Relaxed structures: Pb3Al on amorphous Al2O3

The learned potential PET-MAD made the oxide and the electrode by melting and quenching. DFT then relaxed the atoms toward forces of 0.1 eV/Å.

A periodic stack of oxide and electrode (Al69O87Pb34), relaxed in r2SCAN:
190
Lattice="10.5 0 0 0 10.5 0 0 0 28.6716" pbc="T T T"
O 9.054 2.567 0.098
O 0.946 6.887 0.249
Al 1.731 3.227 0.281
O 8.962 8.502 0.348
O 9.178 5.975 0.396
O 6.549 6.878 0.391
Al 8.59 10.319 0.43
O 3.53 2.76 0.502
O 4.48 10.409 0.464
Al 4.849 1.548 0.621
O 0.349 4.178 0.989
Al 5.231 5.917 1.031
O 1.917 9.637 0.978
O 1.157 1.696 1.316
O 3.621 6.529 1.335
Al 7.563 7.965 1.273
O 7.085 9.588 1.479
Al 0.098 5.825 1.586
O 8.714 0.818 1.944
Al 9.296 2.517 1.856
O 5.974 1.652 1.984
O 7.97 3.657 2.407
O 5.926 5.214 2.45
Al 7.05 0.311 2.722
Al 2.167 9.718 2.689
O 1.274 6.423 2.809
Al 2.957 6.714 2.935
O 7.541 7.233 2.888
Al 7.819 5.369 3.019
Al 1.159 1.516 3.097
Al 6.564 2.837 3.143
O 9.561 5.712 3.194
O 2.854 0.727 3.348
O 10.353 2.713 3.295
O 0.569 10.268 3.393
O 2.911 8.367 3.608
O 3.501 5.416 3.968
O 6.231 9.653 4.038
O 7.329 1.52 4.106
Al 5.319 5.172 4.133
O 5.243 3.372 4.175
Al 0.284 6.366 4.291
Al 6.757 7.96 4.277
O 7.193 4.964 4.651
O 5.432 6.881 4.76
Al 0.181 3.288 4.938
O 1.545 2.176 4.966
Al 0.25 9.713 5.037
Al 2.77 0.963 5.127
O 0.592 7.934 5.085
O 0.959 4.931 5.209
Al 2.603 8.426 5.444
Al 2.747 5.141 5.585
Al 5.484 10.269 5.576
O 4.418 1.21 5.714
O 7.747 8.027 5.727
O 1.894 10.033 5.743
Al 7.955 1.559 5.757
O 9.161 2.985 5.788
O 9.365 10.482 5.812
Al 5.05 2.896 5.876
O 4.342 8.983 6.019
Al 7.875 4.239 6.142
O 3.009 6.832 6.184
O 3.894 4.101 6.328
O 6.74 2.874 6.438
Al 4.761 7.283 6.397
O 6.94 0.179 6.515
Al 8.208 9.459 6.678
O 8.409 5.5 7.133
Al 7.589 6.982 7.314
O 5.892 6.916 7.579
O 8.374 8.433 8.087
Pb 1.873 2.799 9.466
Al 8.721 8.723 9.868
Pb 0.332 0.081 10.07
Pb 7.799 1.29 10.31
Pb 9.619 4.113 10.309
Pb 0.588 7.1 10.687
Al 2.602 9.132 10.693
Pb 4.308 0.932 10.772
Pb 5.922 3.795 10.998
Pb 7.697 6.469 11.316
Al 6.588 9.444 11.346
Pb 4.605 7.363 11.425
Pb 2.898 4.743 11.657
Pb 0.732 2.145 12.415
Pb 10.294 9.456 13.321
Al 7.936 0.546 13.357
Pb 8.453 3.501 13.354
Pb 2.813 9.849 13.636
Pb 4.823 2.598 13.694
Pb 10.171 6.229 13.672
Al 7.621 8.198 13.845
Al 5.556 9.984 13.823
Pb 3.072 6.689 14.481
Pb 6.096 5.71 14.71
Pb 2.049 3.622 14.758
Pb 6.698 1.492 16.043
Al 9.703 3.74 16.224
Pb 10.221 0.622 16.28
Pb 6.091 8.805 16.43
Pb 2.994 0.663 16.684
Pb 9.114 6.914 16.683
Pb 1.459 8.196 17.071
Al 1.442 5.181 17.219
Pb 4.046 3.404 17.936
Pb 7.084 4.691 17.902
Pb 4.072 6.578 17.938
Al 1.022 2.588 18.099
Al 8.631 2.227 18.295
Pb 8.412 9.735 18.486
Pb 4.257 9.691 19.082
Pb 9.977 4.999 19.305
Al 6.065 1.55 19.371
Pb 0.886 9.517 19.83
Pb 2.806 1.793 20.388
Pb 10.165 1.782 20.698
O 6.303 1.648 21.189
O 2.543 6.062 21.187
O 10.175 7.527 21.259
O 5.326 4.495 21.695
Al 1.101 6.718 21.903
O 7.211 6.999 21.927
O 7.855 4.023 21.989
Al 3.874 5.463 22.103
Al 8.786 7.919 22.216
O 7.743 9.352 22.151
Al 6.976 0.382 22.267
Al 6.782 5.366 22.278
Al 9.615 3.98 22.444
Al 6.298 2.961 22.474
O 0.384 5.273 22.807
Al 6.081 8.265 22.761
O 4.536 7.09 22.883
O 5.451 10.014 22.902
O 1.66 7.812 23.236
O 7.469 1.64 23.408
O 3.122 4.598 23.508
O 4.98 2.364 23.734
O 9.341 7.691 23.928
O 6.456 4.961 23.955
Al 4.68 0.569 24.067
O 9.556 3.488 24.094
Al 1.439 4.911 24.21
Al 3.159 7.306 24.177
O 6.675 7.887 24.377
O 3.023 1.027 24.543
Al 3.316 2.994 24.455
Al 8.518 2.281 24.685
Al 0.463 7.758 24.756
Al 6.055 6.3 24.907
O 1.623 3.335 24.975
O 3.448 8.895 25.108
O 1.679 6.417 25.15
O 0.675 9.54 25.291
Al 8.241 7.814 25.379
O 4.419 6.58 25.471
Al 2.303 10.213 25.501
O 5.571 0.585 25.621
O 9.809 1.464 25.659
Al 5.635 2.326 25.938
O 8.221 9.579 25.858
O 7.356 2.594 25.98
O 4.181 3.312 26.021
Al 0.38 2.887 26.143
O 7.277 6.462 26.238
Al 9.816 10.291 26.228
O 9.838 7.571 26.382
Al 4.4 8.054 26.392
Al 6.695 10.124 26.638
O 10.176 4.311 26.787
O 5.763 8.773 27.054
O 2.373 10.403 27.256
O 1.259 2.216 27.558
Al 6.829 5.731 27.723
Al 7.512 2.462 27.814
Al 4.095 3.772 27.754
O 3.301 7.843 27.761
O 7.481 0.605 27.899
O 5.629 2.411 27.86
O 7.611 4.259 28.004
O 10.116 10.451 27.986
O 2.553 4.707 28.075
O 5.137 5.162 28.11
Al 9.935 7.337 28.105
Al 9.403 4.299 28.303
Al 1.169 0.632 28.488
Al 2.555 6.407 28.469
Al 3.239 9.476 28.492

A periodic stack of oxide and electrode (Al69O87Pb34), relaxed in r2SCAN:
190
Lattice="10.5 0 0 0 10.5 0 0 0 28.4428" pbc="T T T"
O 9.881 1.325 0.032
O 2.305 2.07 0.325
O 7.077 2.792 0.281
O 6.776 7.863 0.581
O 2.125 10.096 0.732
Al 2.109 8.264 0.785
Al 8.222 1.547 0.866
O 4.049 8.329 1.005
Al 0.245 10.256 1.01
O 5.061 3.971 1.103
Al 6.898 4.463 1.167
O 0.237 3.469 1.281
Al 1.352 4.948 1.322
O 2.195 6.643 1.548
Al 2.365 1.081 1.747
O 0.455 8.565 1.707
O 10.304 5.686 2.007
O 6.61 5.866 2.335
Al 7.128 7.533 2.329
O 8.628 0.91 2.404
O 0.793 0.777 2.491
Al 4.099 3.612 2.546
O 7.923 3.868 2.468
Al 9.652 4.11 2.542
O 2.589 4.516 2.69
Al 10.403 7.268 2.742
Al 4.417 8.521 2.717
O 3.646 1.849 2.794
O 8.695 7.643 3.147
O 6.121 8.782 3.115
Al 2.603 6.219 3.201
Al 9.916 1.267 3.51
O 4.068 7.044 3.65
O 3.56 9.752 3.645
O 9.997 3.019 3.904
O 5.128 4.049 3.923
Al 6.99 4.799 3.904
O 1.159 6.841 3.977
Al 4.107 0.878 4.2
O 8.893 5.376 4.512
O 5.843 0.742 4.676
Al 6.332 9.513 4.79
O 6.673 6.419 4.876
Al 8.376 7.094 4.923
O 9.788 0.408 5.048
O 7.411 3.451 5.116
Al 5.009 6.881 5.239
Al 9.176 3.821 5.313
O 7.798 8.868 5.423
O 2.709 3.203 5.526
Al 4.251 4.056 5.522
Al 3.278 9.284 5.534
O 4.975 8.641 5.622
O 3.265 0.556 5.745
Al 6.544 2.075 5.817
Al 1.006 6.921 5.784
O 9.887 7.689 5.762
Al 9.424 9.385 5.99
O 4.187 5.659 6.064
O 2.146 8.191 6.097
O 4.99 2.685 6.428
O 0.927 5.308 6.387
O 10.147 2.901 6.517
Al 9.451 1.261 6.708
Al 1.34 3.657 6.661
O 7.733 1.368 6.79
Al 3.351 1.946 6.913
O 9.822 10.226 7.461
O 2.111 2.667 7.896
Pb 7.999 4.987 8.431
Pb 4.796 0.063 8.822
Pb 6.212 7.558 9.233
Pb 0.304 6.898 9.687
Pb 8.752 9.283 9.664
Pb 7.28 1.791 9.869
Pb 10.23 3.462 10.354
Pb 5.678 4.606 10.628
Pb 3.399 8.141 10.687
Pb 2.56 4.987 10.792
Pb 3.442 1.975 10.856
Al 8.464 5.791 11.178
Pb 0.736 0.521 11.447
Al 5.514 10.312 11.526
Pb 6.731 7.706 12.368
Pb 10.12 7.992 12.55
Pb 8.161 0.269 12.714
Pb 7.858 3.473 12.756
Al 3.149 10.073 12.827
Pb 0.746 3.921 13.54
Pb 4.939 1.634 14.079
Pb 2.418 6.634 14.306
Al 1.653 1.187 14.356
Pb 5.344 4.812 14.708
Al 2.603 9.464 15.449
Al 8.399 4.175 15.469
Al 2.808 3.407 15.565
Pb 8.648 7.095 15.599
Pb 9.614 10.236 15.734
Pb 5.444 8.225 15.751
Al 10.467 2.524 16.11
Al 0.493 5.279 16.215
Pb 6.517 0.698 16.617
Al 0.818 8.075 16.901
Al 2.221 1.05 17.247
Pb 3.207 6.141 17.483
Pb 4.619 2.884 17.787
Pb 6.523 5.62 17.827
Pb 8.436 2.753 18.101
Pb 4.093 9.572 18.297
Pb 1.283 3.545 18.564
Pb 7.486 8.748 18.645
Pb 9.617 6.192 18.684
Pb 10.449 10.461 18.774
Pb 1.635 7.875 19.679
O 4.599 2.172 21.31
O 7.727 8.865 21.417
Al 3.296 0.93 21.514
O 7.555 1.335 21.505
O 2.127 10.184 21.556
O 10.022 3.767 21.739
O 4.737 4.818 21.789
O 9.962 1.024 21.919
O 2.259 2.394 21.932
Al 8.929 2.455 22.024
Al 8.579 10.274 22.028
Al 5.904 1.318 22.126
Al 3.72 3.503 22.198
O 4.741 10.412 22.164
Al 1.04 3.556 22.531
O 5.523 7.575 22.537
Al 7.356 7.581 22.49
Al 0.71 10.428 22.462
O 2.272 4.793 22.839
O 7.307 5.74 22.799
O 10.038 9.159 22.778
Al 5.495 5.832 22.861
Al 4.65 8.978 23.146
O 8.365 2.978 23.681
O 8.175 0.019 23.777
O 6.09 1.855 23.77
Al 8.204 4.736 23.999
O 3.948 3.306 24.064
O 7.944 7.87 24.122
O 1.098 0.35 24.192
O 3.214 8.944 24.238
O 0.69 3.141 24.276
Al 3.213 4.882 24.318
Al 9.229 9.111 24.391
O 4.767 5.788 24.539
O 5.591 9.329 24.622
Al 7.711 1.505 24.653
O 9.616 5.33 24.897
Al 1.725 9.432 25.04
Al 5.069 2.377 25.145
Al 0.435 1.656 25.176
O 0.24 8.537 25.334
Al 0.523 4.457 25.434
Al 6.905 8.508 25.409
O 7.282 4.838 25.557
O 2.092 5.324 25.625
Al 4.175 9.817 25.646
O 3.998 1.096 25.726
O 9.309 1.246 25.737
O 6.581 1.509 26.093
Al 5.627 5.472 26.123
O 8.284 9.327 26.112
O 6.495 7.167 26.533
O 2.567 9.862 26.534
O 1.399 1.93 26.593
O 5.064 3.752 26.558
Al 8.766 5.027 26.639
O 10.15 3.922 26.925
Al 0.058 8.005 27.014
O 5.257 9.389 27.095
Al 9.022 0.144 27.157
O 9.308 6.775 27.194
Al 2.878 1.088 27.27
Al 2.58 5.942 27.274
O 4.317 6.4 27.32
Al 6.068 0.456 27.42
O 1.648 7.46 27.611
Al 7.71 7.012 27.838
O 10.168 9.466 27.895
Al 0.705 2.814 28.106
Al 5.37 2.95 28.126
O 7.575 5.278 28.141
Al 5.132 7.88 28.072
O 4.702 1.326 28.157
O 1.914 4.621 28.157
O 7.578 0.235 28.266

A periodic stack of oxide and electrode (Al69O87Pb34), relaxed in r2SCAN:
190
Lattice="10.5 0 0 0 10.5 0 0 0 28.8705" pbc="T T T"
O 8.391 8.829 0.113
O 0.156 0.417 0.342
O 6.044 0.462 0.394
O 8.21 2.189 0.523
O 5.805 7.835 0.464
Al 6.512 6.278 0.729
Al 6.674 9.309 0.7
Al 9.456 7.58 0.837
Al 9.722 1.57 1.143
Al 3.408 6.456 1.241
O 4.993 5.467 1.41
Al 2.328 1.888 1.517
Al 1.922 9.163 1.494
O 8.071 6.741 1.66
Al 7.074 1.313 1.798
O 0.444 8.045 1.801
O 0.624 2.332 2.118
O 3.248 3.263 2.098
O 3.21 8.05 2.216
O 2.352 0.261 2.294
O 6.035 2.615 2.266
O 2.166 5.652 2.335
Al 4.955 3.919 2.442
O 6.937 9.988 2.371
O 8.841 1.207 2.667
Al 0.994 6.794 3.049
Al 8.228 6.362 3.354
Al 2.525 4.168 3.475
O 9.981 5.968 3.504
Al 10.179 1.778 3.617
O 7.22 5.039 3.834
O 4.209 4.637 3.934
Al 6.84 9.332 3.972
Al 2.334 0.639 4.051
Al 3.567 8.17 4.071
O 8.066 7.973 4.171
O 1.673 7.787 4.349
O 5.433 8.296 4.275
O 2.67 2.344 4.437
O 0.601 0.499 4.499
O 9.768 3.112 4.624
O 1.449 4.863 4.743
O 3.341 9.879 4.708
Al 10.162 4.839 4.943
O 6.843 0.112 5.271
O 3.818 6.955 5.489
O 5.388 2.837 5.647
Al 7.269 4.749 5.559
Al 4.357 5.253 5.556
O 8.784 5.834 5.79
Al 8.58 7.63 5.848
Al 3.698 2.555 5.928
Al 5.467 7.591 5.988
Al 1.218 7.87 6.083
O 10.022 8.596 6.066
Al 0.191 10.291 6.141
Al 6.655 1.811 6.222
O 5.933 5.774 6.177
O 7.834 3.193 6.338
Al 9.561 2.717 6.427
Al 3.39 10.04 6.528
O 3.283 4.216 6.55
Al 1.647 4.878 6.599
O 7.128 8.208 6.663
O 1.716 9.468 6.723
O 9.817 1.08 6.822
O 0.119 4.054 6.766
O 3.369 1.191 6.884
O 4.829 9.083 6.909
Al 6.457 9.855 6.929
O 1.365 6.495 7.045
O 6.605 0.872 7.693
Pb 6.218 5.26 9.865
Pb 2.04 3.605 10.029
Pb 3.077 6.689 9.97
Pb 9.909 7.306 10.091
Pb 4.889 2.273 10.277
Pb 9.295 4.114 10.302
Pb 3.71 9.727 10.357
Pb 6.638 8.491 10.494
Pb 7.889 1.301 10.719
Pb 0.673 0.661 10.773
Al 9.033 9.336 11.929
Al 1.344 8.48 11.97
Pb 4.303 4.784 12.339
Pb 0.837 5.338 12.53
Pb 7.747 6.296 12.572
Al 2.257 2.342 12.733
Al 9.72 2.701 13.002
Pb 4.296 7.95 13.071
Pb 4.579 0.625 13.294
Pb 6.745 2.891 13.51
Pb 0.233 0.212 14.208
Pb 7.522 9.214 14.439
Al 3.744 3.467 14.743
Pb 10.466 7.525 14.709
Al 1.053 3.145 15.042
Pb 9.111 4.601 15.441
Pb 6.398 6.252 15.877
Pb 3.142 6.45 16.023
Pb 3.023 9.784 15.962
Al 4.596 1.663 16.488
Pb 7.58 1.264 16.62
Al 8.717 8.128 17.13
Al 2.775 3.6 17.206
Pb 0.298 1.478 17.506
Pb 0.512 5.934 17.832
Pb 0.802 8.921 18.392
Al 4.666 5.125 18.47
Pb 4.426 8.286 18.5
Pb 8.75 3.788 18.557
Pb 3.192 0.8 18.946
Pb 5.857 2.531 18.985
Pb 7.209 6.518 18.97
Pb 7.416 9.792 18.955
Pb 1.389 3.55 19.695
Al 2.709 6.358 19.893
O 2.717 6.715 21.648
Al 8.36 10.055 21.613
O 10.025 9.175 21.773
O 9.395 1.012 21.905
O 6.808 3.471 22.239
O 2.168 9.845 22.18
O 7.018 0.681 22.305
O 4.495 1.628 22.311
Al 8.086 2.167 22.28
O 4.928 8.937 22.266
Al 0.53 0.079 22.445
Al 3.122 8.407 22.387
O 1.183 2.003 22.477
O 6.382 6.051 22.465
O 9.249 6.144 22.504
O 7.738 8.593 22.571
O 3.463 3.92 22.667
Al 9.371 7.86 22.687
Al 5.393 0.141 22.758
Al 2.876 2.147 22.805
Al 5.165 3.279 22.792
O 9.105 3.529 22.841
Al 7.82 5.022 22.774
Al 6.208 7.734 22.798
Al 0.277 3.317 23.288
Al 2.681 5.614 23.271
O 0.951 4.99 23.549
O 3.167 7.465 23.884
Al 9.97 5.894 24.317
O 10.17 7.696 24.304
O 0.369 10.363 24.251
O 5.21 0.114 24.509
O 2.829 1.531 24.483
O 5.299 3.022 24.569
O 8.119 5.438 24.57
O 5.959 7.669 24.593
O 0.303 2.686 24.948
O 3.5 5.349 24.899
Al 1.285 1.048 25.23
Al 4.317 6.966 25.183
Al 4.399 1.583 25.343
Al 0.539 8.843 25.41
Al 7.001 6.471 25.456
Al 4.645 4.26 25.693
Al 5.38 9.633 26.019
O 10.311 5.388 26.081
O 5.592 5.674 26.114
O 1.838 9.928 26.205
O 1.423 7.46 26.414
O 4.202 8.29 26.415
O 3.7 3.006 26.462
Al 0.033 3.573 26.456
O 8.136 7.058 26.689
O 6.93 9.529 26.716
O 4.607 0.567 26.817
O 9.976 9.419 26.807
O 1.075 1.669 27.005
Al 8.372 8.792 27.184
O 8.973 3.715 27.283
Al 2.676 8.353 27.298
Al 8.9 5.585 27.43
Al 2.406 2.754 27.546
Al 1.167 6.058 27.51
O 1.386 4.198 27.583
Al 0.82 10.394 27.703
O 5.96 2.867 27.833
Al 5.016 1.481 28.259
Al 7.523 3.375 28.281
O 7.439 5.169 28.548
O 10.12 6.41 28.505
O 2.661 6.698 28.491
O 2.09 9.361 28.636
O 3.199 1.84 28.835

A periodic stack of oxide and electrode (Al69O87Pb34), relaxed in r2SCAN:
190
Lattice="10.5 0 0 0 10.5 0 0 0 28.2476" pbc="T T T"
O 9.031 5.769 0.029
O 8.367 0.257 0.262
O 8.202 2.852 0.512
Al 5.019 5.045 0.527
Al 7.765 6.952 0.669
O 5.462 3.285 0.771
O 6 6.44 0.803
O 3.29 5.196 0.998
O 4.707 0.626 1.131
O 3.868 8.414 1.127
O 0.775 6.297 1.334
Al 2.221 7.527 1.264
Al 3.059 10.089 1.304
Al 0.869 2.007 1.418
Al 7.029 3.092 1.743
O 7.117 8.453 1.672
Al 8.631 0.591 1.928
O 1.675 3.423 1.937
O 2.278 1.049 2.019
Al 5.418 7.929 1.971
O 1.582 9.065 2.031
O 8.514 6.586 2.342
O 7.108 1.383 2.537
O 9.989 1.653 2.475
Al 2.24 5.027 2.518
O 9.344 9.641 2.629
Al 5.493 0.658 2.718
Al 10.183 6.191 2.746
O 6.855 4.362 2.869
O 2.691 6.764 2.885
Al 8.314 8.276 2.992
O 5.327 9.469 3.145
Al 2.845 2.408 3.157
O 5.328 6.907 3.52
Al 0.536 9.108 3.513
O 3.402 4.095 3.563
O 4.447 1.666 3.72
O 0.679 5.102 3.697
O 10.026 7.617 3.898
Al 6.56 5.624 4.009
Al 10.47 1.527 4.152
O 1.611 2.065 4.42
Al 3.457 7.254 4.394
O 7.593 8.321 4.656
O 0.085 10.366 4.727
Al 5.938 9.046 4.763
O 1.937 8.458 4.882
O 9.126 2.114 5.162
Al 3.978 4.477 5.185
O 6.195 0.268 5.298
O 7.952 5.751 5.288
O 5.609 4.996 5.392
Al 1.14 5.174 5.403
O 2.847 5.844 5.445
Al 4.832 1.634 5.524
Al 9.021 7.227 5.491
O 4.422 8.422 5.49
Al 7.556 1.352 5.794
O 6.413 2.644 5.987
O 3.689 2.992 6.03
O 3.349 0.602 6.061
Al 3.068 9.389 6.144
Al 2.12 2.067 6.187
O 0.126 6.372 6.154
O 0.979 3.687 6.316
Al 7.02 4.385 6.426
Al 0.946 7.898 6.442
O 9.803 8.614 6.505
Al 10.027 10.364 6.46
Al 9.994 2.804 6.666
O 0.526 1.305 6.885
O 8.438 0.471 7.063
O 8.604 3.676 7.28
O 2.034 8.8 7.407
Al 7.933 0.544 8.885
Pb 6.404 5.699 9.049
Pb 5.01 10.104 9.038
Al 8.268 3.434 9.092
Pb 3.093 5.662 9.071
Pb 3.034 2.295 9.171
Al 5.875 2.472 9.344
Pb 0.839 9.303 10.312
Pb 8.178 8.453 10.36
Pb 10.023 1.669 10.546
Pb 9.534 5.513 10.474
Pb 4.657 7.664 11.007
Al 1.66 6.695 11.23
Pb 5.119 4.201 11.573
Pb 3.39 0.411 11.712
Pb 6.793 0.943 11.672
Pb 1.808 3.767 11.655
Al 8.988 2.501 13.231
Al 2.634 8.235 13.199
Pb 9.992 8.403 13.171
Pb 6.767 7.593 13.288
Pb 8.902 5.386 13.626
Pb 3.509 5.372 14.458
Pb 5.193 10.021 14.546
Pb 8.381 0.096 14.616
Pb 1.241 0.096 14.697
Pb 3.674 2.212 14.93
Pb 6.647 3.551 15.072
Pb 0.551 3.384 15.189
Al 3.477 8.042 15.75
Pb 0.644 6.546 16.069
Al 8.139 6.138 16.494
Al 5.348 6.038 16.56
Pb 7.004 8.744 17.123
Al 3.45 10.45 17.062
Pb 10.193 9.46 17.32
Pb 8.254 1.746 17.453
Pb 1.254 1.679 18.042
Pb 2.942 4.935 17.965
Pb 4.723 2.399 18.109
Al 6.968 4.308 18.066
Pb 9.995 4.439 18.235
Pb 2.521 8.16 18.578
Pb 5.412 6.478 19.417
Pb 5.145 9.842 19.41
O 9.677 6.095 20.681
O 0.289 0.705 21.21
Al 10.385 7.355 21.636
O 3.151 0.339 21.721
O 1.418 8.345 21.694
O 8.023 1.841 21.835
Al 9.212 4.849 21.777
Al 1.495 10.154 21.781
O 10.351 3.47 22.014
Al 9.714 1.726 22.053
O 7.511 4.538 22.078
O 5.138 2.985 22.19
Al 3.742 1.852 22.326
Al 6.889 2.929 22.486
O 9.267 8.342 22.481
O 2.764 3.343 22.619
O 1.022 6.032 22.58
O 6.472 7.391 22.578
Al 1.267 4.22 22.792
O 3.614 5.956 23.037
Al 2.322 7.284 22.971
O 3.775 8.39 23.141
Al 4.308 4.314 23.189
Al 7.743 8.533 23.263
O 9.175 5.649 23.446
Al 7.402 5.967 23.353
Al 4.971 7.089 23.546
O 1.616 10.301 23.595
Al 3.385 9.99 23.749
O 9.68 1.209 23.848
O 5.848 5.232 23.839
O 7.213 10.04 23.838
O 4.216 1.055 23.914
O 6.811 2.3 24.265
Al 7.985 0.935 24.418
Al 0.133 6.115 24.42
O 0.909 4.447 24.497
O 1.405 7.456 24.633
Al 0.561 0.577 24.727
O 7.7 7.383 24.665
O 4.43 3.654 24.904
Al 5.179 2.069 24.983
O 5.088 6.983 25.394
O 3.334 9.392 25.494
O 1.245 1.977 25.639
Al 5.307 5.158 25.635
Al 0.511 3.58 25.944
O 9.976 6.021 26.065
Al 6.699 7.482 26.104
Al 1.778 8.534 26.051
O 8.267 0.691 26.183
O 0.803 10.055 26.168
O 9.303 3.356 26.414
O 6.941 5.449 26.403
O 5.028 1.28 26.599
Al 8.61 5.009 26.732
O 5.989 9.262 26.72
Al 4.416 10.032 26.71
Al 1.659 1.005 27.108
O 4.364 4.842 27.124
Al 7.65 9.788 27.245
O 1.203 4.588 27.282
O 7.924 8.004 27.397
Al 8.929 1.833 27.534
O 1.578 7.538 27.577
Al 0.302 6.166 27.741
O 2.909 2.475 27.797
Al 2.808 4.242 27.803
O 2.911 10.366 27.766
O 0.26 1.581 28.084
Al 4.557 1.956 28.208

A periodic stack of oxide and electrode (Al69O87Pb34), relaxed in r2SCAN:
190
Lattice="10.5 0 0 0 10.5 0 0 0 27.6939" pbc="T T T"
O 7.681 8.265 0.132
Al 10.018 3.2 0.37
O 2.062 5.809 0.496
O 7.064 5.525 0.691
Al 0.408 6.238 0.664
O 1.304 3.068 1.013
O 4.406 1.594 1.16
O 9.223 1.766 1.174
O 4.267 4.481 1.169
O 6.668 3.038 1.322
O 9.988 4.805 1.296
O 6.821 0.082 1.429
O 2.587 9.47 1.382
Al 10.096 0.223 1.541
Al 5.036 10.298 1.468
Al 7.563 1.612 1.768
Al 7.392 8.878 1.796
Al 2.964 5.431 1.925
O 0.427 7.569 1.909
Al 5.007 3.042 1.973
O 5.613 8.518 1.992
O 0.989 0.901 2.303
O 9.103 9.48 2.37
Al 7.112 5.758 2.455
Al 1.957 8.233 2.466
O 3.222 7.05 2.691
O 7.914 7.331 2.679
Al 1.48 2.752 2.761
Al 2.559 0.244 2.883
Al 9.706 4.57 3.044
Al 4.859 7.523 3.249
Al 9.57 7.764 3.163
O 4.332 10.429 3.156
O 7.987 4.441 3.26
O 2.261 4.521 3.278
O 5.614 5.927 3.37
O 7.624 1.701 3.483
O 2.73 1.876 3.644
O 10.485 3.13 3.686
O 5.459 3.288 3.663
O 10.024 6.07 3.757
O 1.753 9.378 3.849
Al 7.248 3.258 4.394
Al 5.018 4.643 4.792
O 4.875 8.408 4.786
Al 5.002 10.184 4.793
Al 8.073 0.796 4.942
O 10.03 8.18 4.878
O 9.841 0.41 4.988
Al 2.481 5.049 5.093
Al 10.238 2.19 5.232
Al 0.521 9.577 5.181
O 6.615 0.002 5.292
O 3.957 6.049 5.339
Al 2.89 2.066 5.402
O 3.568 3.675 5.529
Al 10.18 6.447 5.487
O 8.509 2.478 5.581
O 6.536 4.357 5.654
O 3.693 0.48 5.824
O 1.2 5.786 5.891
O 1.266 2.145 5.991
Al 4.75 7.384 6.247
O 8.867 5.954 6.426
Al 7.286 5.483 6.829
O 1.332 9.502 6.763
O 6.135 6.745 6.99
Al 3.015 10.036 7.237
O 4.092 8.59 7.411
Pb 5.762 1.311 8.539
Pb 8.194 8.765 8.487
Al 0.653 9.374 8.547
Pb 0.406 3.268 9.043
Pb 3.638 3.755 9.01
Al 4.802 8.801 9.159
Pb 7.66 4.141 9.311
Pb 10.436 6.398 9.3
Pb 2.76 0.669 9.898
Pb 9.732 0.613 10.258
Pb 5.293 6.058 10.474
Pb 2.416 8.079 10.63
Al 5.825 2.826 10.964
Pb 6.75 10.287 11.053
Pb 8.147 7.161 11.269
Pb 2.152 4.837 11.537
Pb 9.38 4.137 11.844
Pb 0.838 10.114 12.929
Al 5.573 5.612 13.342
Pb 2.743 2.281 13.376
Al 6.867 3.074 13.395
Pb 3.511 8.097 13.723
Pb 8.502 0.554 14.204
Pb 5.175 0.398 14.373
Pb 6.866 8.057 14.408
Pb 1.635 5.659 14.751
Al 4.807 3.689 14.982
Pb 8.513 5.169 15.033
Pb 0.131 2.644 15.188
Pb 10.063 8.162 15.188
Al 4.679 6.309 15.918
Pb 2.286 10.091 16.045
Al 7.059 2.443 16.056
Al 2.784 3.254 16.645
Al 5.228 8.864 17.04
Pb 7.995 10.412 17.495
Pb 4.796 1.106 17.765
Pb 7.104 6.955 17.819
Pb 5.58 4.245 17.982
Pb 2.644 5.749 17.973
Pb 10.069 6.039 17.985
Pb 8.913 3.185 18.106
Pb 1.193 1.683 18.263
Pb 0.36 9.069 18.361
Al 3.27 8.42 18.759
O 3.815 8.502 20.497
O 2.559 3.742 20.604
Al 8.691 4.22 21.082
O 7.062 4.829 21.133
O 6.876 9.994 21.064
Al 5.371 9.024 21.169
Al 1.593 2.496 21.311
O 6.378 7.536 21.279
O 9.493 8.212 21.265
O 8.198 2.43 21.425
Al 2.491 5.262 21.373
O 0 3.395 21.519
O 1.705 6.877 21.462
Al 7.872 8.535 21.635
O 0.576 0.996 21.753
Al 5.927 5.884 21.809
Al 7.152 1.074 21.927
O 4.099 5.856 22.005
Al 0.013 7.109 22.103
O 9.627 5.539 22.162
Al 3.116 7.989 22.173
Al 9.645 1.87 22.336
O 5.646 1.439 22.657
O 2.674 1.76 22.747
O 4.643 9.228 22.745
O 2 9.223 22.785
O 8.603 0.46 22.887
Al 1.57 0.374 23.05
O 1.885 4.747 23.076
Al 0.122 4.425 23.199
O 7.691 8.437 23.407
Al 4.26 2.046 23.493
O 6.207 5.834 23.631
O 10.114 2.783 23.828
Al 3.391 5.332 23.826
O 4.547 3.776 23.872
O 3.056 7.255 23.903
O 0.247 7.397 23.931
Al 5.194 9.94 24.292
Al 8.439 9.908 24.337
Al 6.708 7.361 24.384
Al 1.597 8.508 24.409
Al 6.14 4.267 24.543
O 7.526 3.132 24.608
O 0.886 10.355 24.639
O 9.896 5.049 24.839
O 6.794 10.488 24.787
O 4.309 0.906 24.945
O 5.328 8.264 25.048
Al 9.563 6.79 25.239
Al 9.323 3.401 25.299
Al 7.316 1.53 25.444
O 9.204 8.733 25.416
O 8.981 0.926 25.549
O 3.423 5.567 25.577
O 7.67 6.657 25.688
Al 3.894 7.334 25.701
Al 0.189 0.651 26.113
O 2.527 8.523 26.054
O 5.854 4.519 26.284
O 0.321 2.579 26.455
O 6.301 2.01 26.744
O 3.554 3.023 26.718
Al 4.615 1.469 26.84
O 1.931 0.735 26.933
O 8.642 3.617 26.963
Al 4.205 4.863 27.011
O 10.127 7.021 26.992
O 4.899 6.762 27.141
Al 9.268 8.607 27.132
Al 1.986 2.472 27.21
Al 6.694 6.834 27.239
Al 2.793 9.751 27.325
O 4.499 10.188 27.376
Al 6.975 3.841 27.482
O 10.215 10.036 27.579
